Relaxed structures from a DFT study of CH2CCHCCH adsorbed on Al/Ni-terminated NiAl(110)

They can include metastable forms and reference structures, such as a clean host or a free molecule. Learned potentials proposed many of the starting structures, and made any amorphous part.

A slab (Al32C5H4Ni32), relaxed in rev-vdW-DF2 with the first 32 atoms held:
73
Lattice="9.9787 0 0 -3.3262 9.408 0 0 0 22.5" pbc="T T F"
Ni 0 0 6
Al 2.495 0 6
Ni 4.989 0 6
Al 7.484 0 6
Al -0.832 2.352 6
Ni 1.663 2.352 6
Al 4.158 2.352 6
Ni 6.652 2.352 6
Ni -1.663 4.704 6
Al 0.832 4.704 6
Ni 3.326 4.704 6
Al 5.821 4.704 6
Al -2.495 7.056 6
Ni 0 7.056 6
Al 2.495 7.056 6
Ni 4.989 7.056 6
Al 0.832 1.176 8.037
Ni 3.326 1.176 8.037
Al 5.821 1.176 8.037
Ni 8.316 1.176 8.037
Ni 0 3.528 8.037
Al 2.495 3.528 8.037
Ni 4.989 3.528 8.037
Al 7.484 3.528 8.037
Al -0.832 5.88 8.037
Ni 1.663 5.88 8.037
Al 4.158 5.88 8.037
Ni 6.653 5.88 8.037
Ni -1.663 8.232 8.037
Al 0.832 8.232 8.037
Ni 3.326 8.232 8.037
Al 5.821 8.232 8.037
Ni 4.965 0.006 10.021
Ni 9.967 0.007 10.023
Al 9.133 2.35 10.035
Ni 8.301 4.708 10.008
Al -2.489 7.068 10.021
Al -0.863 9.385 10.004
Al 7.467 0.015 10.067
Ni 1.669 2.354 10.07
Al 4.148 2.385 10.084
Ni 6.626 2.377 10.061
Al 0.826 4.699 10.08
Ni 3.301 4.711 10.103
Al 5.811 4.697 10.076
Ni 0.037 7.041 10.08
Al 2.504 7.075 10.055
Ni 4.973 7.093 10.06
Ni 3.242 1.081 11.884
Ni 6.715 5.96 11.943
Ni 8.318 1.209 11.979
Ni -0.072 3.484 11.973
Ni 1.579 5.935 12.049
Al 4.294 5.854 12.04
Ni -1.69 8.233 11.969
Al 5.822 1.171 12.094
Ni 5.051 3.47 12.135
Al -0.87 5.865 12.146
Al 0.775 8.289 12.133
Ni 3.322 8.294 12.099
Al 0.799 1.167 12.186
Al 2.383 3.509 12.241
Al 7.488 3.557 12.154
Al 5.822 8.269 12.172
C 2.769 6.162 13.534
C 2.147 7.4 13.521
C 3.726 3.918 13.7
C 3.686 5.308 14.14
C 4.707 3.021 14.186
H 4.447 1.964 14.299
H 1.661 7.759 14.444
H 5.469 3.372 14.894
H 4.334 5.661 14.955

A slab (Al32C5H4Ni32), relaxed in rev-vdW-DF2 with the first 32 atoms held:
73
Lattice="9.9787 0 0 -3.3262 9.408 0 0 0 22.5" pbc="T T F"
Ni 0 0 6
Al 2.495 0 6
Ni 4.989 0 6
Al 7.484 0 6
Al -0.832 2.352 6
Ni 1.663 2.352 6
Al 4.158 2.352 6
Ni 6.652 2.352 6
Ni -1.663 4.704 6
Al 0.832 4.704 6
Ni 3.326 4.704 6
Al 5.821 4.704 6
Al -2.495 7.056 6
Ni 0 7.056 6
Al 2.495 7.056 6
Ni 4.989 7.056 6
Al 0.832 1.176 8.037
Ni 3.326 1.176 8.037
Al 5.821 1.176 8.037
Ni 8.316 1.176 8.037
Ni 0 3.528 8.037
Al 2.495 3.528 8.037
Ni 4.989 3.528 8.037
Al 7.484 3.528 8.037
Al -0.832 5.88 8.037
Ni 1.663 5.88 8.037
Al 4.158 5.88 8.037
Ni 6.653 5.88 8.037
Ni -1.663 8.232 8.037
Al 0.832 8.232 8.037
Ni 3.326 8.232 8.037
Al 5.821 8.232 8.037
Al 2.489 -0.001 10.026
Ni 4.984 0.001 10.012
Al 4.182 2.331 10.016
Ni 6.693 2.344 10.047
Ni 3.34 4.681 10.004
Al 5.835 4.696 10.013
Al 2.485 7.047 10.049
Ni 4.954 7.061 10.017
Al 4.155 9.401 10.026
Ni 6.648 9.404 10.01
Al -0.811 2.376 10.111
Ni 1.667 2.387 10.078
Ni -1.654 4.711 10.141
Al 0.844 4.721 10.1
Ni 0.006 7.027 10.115
Al 7.479 7.059 10.051
Ni 3.341 1.148 11.942
Ni 5.072 3.482 11.892
Ni 6.529 5.905 11.9
Ni 8.298 1.094 11.952
Ni 3.327 8.247 11.954
Ni -1.691 8.279 11.961
Al 0.83 1.13 12.148
Al 2.685 3.43 12.114
Ni 0.182 3.465 12.119
Al 4.092 5.822 12.129
Ni 1.599 6.108 12.109
Al 5.832 1.151 12.161
Al 5.801 8.214 12.173
Al 0.798 8.323 12.179
Al 7.5 3.472 12.263
Al -0.95 5.988 12.281
C 1.302 4.644 13.37
C 2.635 5.047 13.519
C -1.071 4.648 13.804
C 0.209 4.112 14.111
C 7.684 4.106 14.307
H 6.84 4.789 14.435
H 2.992 5.307 14.525
H 0.374 3.396 14.927
H 7.719 3.282 15.034

A slab (Al32C5H4Ni32), relaxed in rev-vdW-DF2 with the first 32 atoms held:
73
Lattice="9.9787 0 0 -3.3262 9.408 0 0 0 22.5" pbc="T T F"
Ni 0 0 6
Al 2.495 0 6
Ni 4.989 0 6
Al 7.484 0 6
Al -0.832 2.352 6
Ni 1.663 2.352 6
Al 4.158 2.352 6
Ni 6.652 2.352 6
Ni -1.663 4.704 6
Al 0.832 4.704 6
Ni 3.326 4.704 6
Al 5.821 4.704 6
Al -2.495 7.056 6
Ni 0 7.056 6
Al 2.495 7.056 6
Ni 4.989 7.056 6
Al 0.832 1.176 8.037
Ni 3.326 1.176 8.037
Al 5.821 1.176 8.037
Ni 8.316 1.176 8.037
Ni 0 3.528 8.037
Al 2.495 3.528 8.037
Ni 4.989 3.528 8.037
Al 7.484 3.528 8.037
Al -0.832 5.88 8.037
Ni 1.663 5.88 8.037
Al 4.158 5.88 8.037
Ni 6.653 5.88 8.037
Ni -1.663 8.232 8.037
Al 0.832 8.232 8.037
Ni 3.326 8.232 8.037
Al 5.821 8.232 8.037
Ni 1.641 2.34 9.979
Al 4.167 2.343 10.048
Ni 6.639 2.347 10.034
Ni 4.987 7.061 10.012
Al 7.473 7.061 10.042
Al 4.152 9.399 10.047
Ni 6.638 9.404 10.024
Al 2.489 0.014 10.073
Ni 4.961 0.022 10.066
Al -0.83 2.374 10.087
Ni -1.638 4.722 10.079
Al 0.818 4.729 10.073
Ni 3.339 4.723 10.051
Al 5.82 4.686 10.086
Ni -0.016 7.055 10.063
Al 2.474 7.061 10.086
Al 2.512 3.514 11.866
Ni 8.311 1.148 11.969
Ni 6.655 5.912 11.968
Ni -1.694 8.231 11.972
Ni 3.327 8.261 12.002
Al 0.798 1.138 12.132
Al 5.883 1.147 12.146
Ni 3.257 1.242 12.103
Ni 5.033 3.42 12.139
Al 7.479 3.523 12.126
Al 4.181 5.923 12.102
Ni 1.659 5.964 12.134
Ni -0.023 3.453 12.205
Al -0.884 5.928 12.197
Al 5.805 8.232 12.182
Al 0.808 8.292 12.168
C 1.377 4.077 13.449
C 3.426 2.615 13.61
C 0.379 5.045 13.585
C 4.808 2.616 14.06
C 2.551 3.626 14.135
H 5.243 1.637 14.325
H 0.035 5.33 14.592
H 5.119 3.371 14.8
H 2.956 4.282 14.924

A slab (Al32C5H4Ni32), relaxed in rev-vdW-DF2 with the first 32 atoms held:
73
Lattice="9.9787 0 0 -3.3262 9.408 0 0 0 22.5" pbc="T T F"
Ni 0 0 6
Al 2.495 0 6
Ni 4.989 0 6
Al 7.484 0 6
Al -0.832 2.352 6
Ni 1.663 2.352 6
Al 4.158 2.352 6
Ni 6.652 2.352 6
Ni -1.663 4.704 6
Al 0.832 4.704 6
Ni 3.326 4.704 6
Al 5.821 4.704 6
Al -2.495 7.056 6
Ni 0 7.056 6
Al 2.495 7.056 6
Ni 4.989 7.056 6
Al 0.832 1.176 8.037
Ni 3.326 1.176 8.037
Al 5.821 1.176 8.037
Ni 8.316 1.176 8.037
Ni 0 3.528 8.037
Al 2.495 3.528 8.037
Ni 4.989 3.528 8.037
Al 7.484 3.528 8.037
Al -0.832 5.88 8.037
Ni 1.663 5.88 8.037
Al 4.158 5.88 8.037
Ni 6.653 5.88 8.037
Ni -1.663 8.232 8.037
Al 0.832 8.232 8.037
Ni 3.326 8.232 8.037
Al 5.821 8.232 8.037
Ni 1.631 2.332 10.022
Al 4.132 2.352 10.026
Ni -1.654 4.713 10.009
Al 0.822 4.692 10.031
Ni 3.316 4.707 10.03
Al 5.831 4.735 10
Al -2.472 7.059 10.037
Al -0.843 9.392 10.012
Al 7.476 0.037 10.096
Ni 9.96 0.019 10.056
Ni 6.615 2.345 10.081
Al 9.112 2.333 10.069
Ni 0.058 7.074 10.125
Al 2.491 7.053 10.113
Ni 4.969 7.101 10.083
Ni 1.671 9.399 10.11
Ni 3.24 1.157 11.912
Ni 4.994 3.605 11.89
Ni -0.004 3.502 11.952
Ni 6.693 5.866 11.965
Ni -1.608 8.22 11.974
Al 7.489 3.575 12.07
Ni 1.626 5.644 12.102
Al 4.198 5.813 12.103
Ni 3.632 8.181 12.086
Al 5.996 8.192 12.139
Al 0.837 1.158 12.17
Ni 8.357 1.21 12.179
Al 5.635 1.332 12.188
Al 2.513 3.445 12.151
Al -0.82 5.862 12.178
Al 0.801 8.316 12.271
C 2.615 6.594 13.452
C 2.32 7.994 13.548
C 6.802 0.811 13.709
C 3.366 8.835 14.066
C 7.856 1.64 14.172
H 7.645 2.704 14.347
H 3.284 6.202 14.257
H 4.066 8.405 14.805
H 8.611 1.25 14.868

A slab (Al32C5H4Ni32), relaxed in rev-vdW-DF2 with the first 32 atoms held:
73
Lattice="9.9787 0 0 -3.3262 9.408 0 0 0 22.5" pbc="T T F"
Ni 0 0 6
Al 2.495 0 6
Ni 4.989 0 6
Al 7.484 0 6
Al -0.832 2.352 6
Ni 1.663 2.352 6
Al 4.158 2.352 6
Ni 6.652 2.352 6
Ni -1.663 4.704 6
Al 0.832 4.704 6
Ni 3.326 4.704 6
Al 5.821 4.704 6
Al -2.495 7.056 6
Ni 0 7.056 6
Al 2.495 7.056 6
Ni 4.989 7.056 6
Al 0.832 1.176 8.037
Ni 3.326 1.176 8.037
Al 5.821 1.176 8.037
Ni 8.316 1.176 8.037
Ni 0 3.528 8.037
Al 2.495 3.528 8.037
Ni 4.989 3.528 8.037
Al 7.484 3.528 8.037
Al -0.832 5.88 8.037
Ni 1.663 5.88 8.037
Al 4.158 5.88 8.037
Ni 6.653 5.88 8.037
Ni -1.663 8.232 8.037
Al 0.832 8.232 8.037
Ni 3.326 8.232 8.037
Al 5.821 8.232 8.037
Al 7.468 0 10.035
Ni 6.636 2.357 10.008
Al 5.825 4.717 10.02
Al 7.452 7.035 10.005
Ni -0.026 7.064 10.021
Ni 4.976 7.064 10.023
Ni 0.004 0.004 10.07
Al 2.483 0.035 10.084
Ni 4.962 0.027 10.06
Al 4.146 2.346 10.076
Al 9.14 2.348 10.08
Ni 1.636 2.36 10.104
Ni -1.628 4.69 10.079
Al 0.839 4.725 10.055
Ni 3.309 4.742 10.059
Al 2.476 7.072 10.066
Ni 5.049 3.61 11.943
Ni -1.75 8.141 11.886
Ni 8.241 1.134 11.973
Al 2.628 3.505 12.041
Ni -0.087 3.588 12.049
Ni 6.622 5.883 11.967
Ni 3.325 8.267 11.979
Ni 3.385 1.121 12.135
Al 7.443 3.515 12.145
Al -0.892 5.941 12.132
Ni 1.655 5.945 12.099
Al 0.83 8.231 12.094
Al 0.718 1.16 12.242
Al 5.822 1.207 12.155
Al 4.156 5.92 12.171
Al 5.786 8.225 12.186
C 1.102 3.816 13.533
C 0.477 5.052 13.52
C 2.06 1.572 13.704
C 2.018 2.963 14.141
C 3.043 0.677 14.188
H -0.542 9.028 14.3
H -0.01 5.41 14.443
H 3.806 1.029 14.895
H 2.668 3.318 14.955
